Trigonal Ca4N2HBr from first principles

Ca4N2HBr was modelled from Sr4N2HCl (R-3m; itself a constructed crystal) by replacing Sr by Ca, then replacing Cl by Br.

How was it computed?
We optimised the atoms and lattice with plane-wave r2SCAN in our DFT code, keeping the symmetry. We then ran the hybrid HSE06 (our DFT code) and TASK (VASP) on the result. For comparison we relaxed it with PBEsol (our DFT code).

Computing times, on virtual CPUs of a shared AMD EPYC server
Method | k-points | One run
r2SCAN (our DFT code) | 8×8×8 | 50 s on 1 CPU
PBEsol (our DFT code) | 8×8×8 | 30 s on 1 CPU
r2SCAN+SOC (our DFT code) | 8×8×8 | 77 s on 1 CPU
TASK (VASP) | 8×8×8 | not given
HSE06 (our DFT code) | 5×5×5 | 27 s on 2 CPUs
HSE12 (our DFT code) | 5×5×5 | 34 s on 2 CPUs
One run is the wall time to compute the 8-atom cell from scratch, at fixed geometry with those k-points, plus any analysis of its bands, orbitals and charges, which differs between methods.

The formation energy's elemental references include the Br2 molecule. TASK is a meta-GGA for band gaps, whose exchange depends strongly on the kinetic energy density, with LDA correlation.

Where are the atoms?
{"space_group": "R-3m (No. 166, hexagonal axes)", "abc_angstrom": [3.636, 3.636, 38.033], "angles": [90, 90, 120], "sites": [["H", "3a", 0, 0, 0], ["N", "6c", 0, 0, 0.2576], ["Br", "3b", 0, 0, 0.5], ["Ca", "6c", 0, 0, 0.1079], ["Ca", "6c", 0, 0, 0.3768]]}

What does the calculation predict?
Property | Method and value
Band gap (eV) | r2SCAN gives 2.62, HSE06 gives 3.25, PBEsol gives 2.21, TASK gives 3.50
Formation energy (eV/atom) | r2SCAN gives −1.312, PBEsol gives −1.210
Volume per atom (Å³) | r2SCAN gives 18.14, PBEsol gives 17.66
Mean static permittivity | r2SCAN gives 14.1, PBEsol gives 15.3
Bulk modulus (GPa) | PBEsol gives 58
Harmonic-mean electron mass (m_e) | r2SCAN gives 0.820, PBEsol gives 0.760, TASK gives 0.822
Mean electronic permittivity | r2SCAN gives 4.70, PBEsol gives 5.27
Shear modulus (GPa) | PBEsol gives 40

In r2SCAN the gap is direct; the valence edge is mainly N p.

What is known of its stability?
At 0 K, r2SCAN finds no imaginary vibration at the zone centre.